Relaxed crystal structures

Sr4TlSn3 (Pmm2), relaxed in r2SCAN:
{"group": "Pmm2", "cell": {"a": 4.634, "b": 5.018, "c": 12.126}, "sites": [["Sr", "1a", 0, 0, 0], ["Sr", "1b", 0, 0.5, 0.4987], ["Sr", "1c", 0.5, 0, 0.2713], ["Sr", "1d", 0.5, 0.5, 0.7684], ["Tl", "1a", 0, 0, 0.7169], ["Sn", "1b", 0, 0.5, 0.2106], ["Sn", "1c", 0.5, 0, 0.5566], ["Sn", "1d", 0.5, 0.5, 0.0573]]}

Sr4CaGe3 (I4/mcm), relaxed in r2SCAN:
{"group": "I4/mcm", "cell": {"a": 7.997, "c": 15.946}, "sites": [["Sr", "16l", 0.1804, 0.6804, 0.1383], ["Ca", "4c", 0, 0, 0], ["Ge", "4a", 0, 0, 0.25], ["Ge", "8h", 0.3841, 0.8841, 0]]}

NaSr4Ge3 (I4/mcm), relaxed in r2SCAN:
{"group": "I4/mcm", "cell": {"a": 7.961, "c": 16.143}, "sites": [["Sr", "16l", 0.1854, 0.6854, 0.1368], ["Na", "4c", 0, 0, 0], ["Ge", "4a", 0, 0, 0.25], ["Ge", "8h", 0.3901, 0.8901, 0]]}

Sr4MgIn3 (R-3m), relaxed in r2SCAN:
{"group": "R-3m", "cell": {"a": 5.772, "c": 28.286}, "sites": [["Sr", "6c", 0, 0, 0.1273], ["Sr", "6c", 0, 0, 0.3775], ["Mg", "3a", 0, 0, 0], ["In", "3b", 0, 0, 0.5], ["In", "6c", 0, 0, 0.2533]]}

Sr4MgIn3 (Im-3m), relaxed in r2SCAN:
{"group": "Im-3m", "cell": {"a": 8.156}, "sites": [["Sr", "8c", 0.25, 0.25, 0.25], ["Mg", "2a", 0, 0, 0], ["In", "6b", 0, 0.5, 0.5]]}

Sr4Hg3Tl (I4/mmm), relaxed in r2SCAN:
{"group": "I4/mmm", "cell": {"a": 5.659, "c": 15.867}, "sites": [["Sr", "8g", 0, 0.5, 0.1262], ["Hg", "2a", 0, 0, 0], ["Hg", "4e", 0, 0, 0.2507], ["Tl", "2b", 0, 0, 0.5]]}

Sr4Cd3Tl (I4/mmm), relaxed in r2SCAN:
{"group": "I4/mmm", "cell": {"a": 5.737, "c": 16.045}, "sites": [["Sr", "8g", 0, 0.5, 0.1247], ["Cd", "2a", 0, 0, 0], ["Cd", "4e", 0, 0, 0.2502], ["Tl", "2b", 0, 0, 0.5]]}

Sr4CaSi3 (I4/mcm), relaxed in r2SCAN:
{"group": "I4/mcm", "cell": {"a": 7.945, "c": 15.907}, "sites": [["Sr", "16l", 0.1821, 0.6821, 0.1384], ["Ca", "4c", 0, 0, 0], ["Si", "4a", 0, 0, 0.25], ["Si", "8h", 0.3899, 0.8899, 0]]}
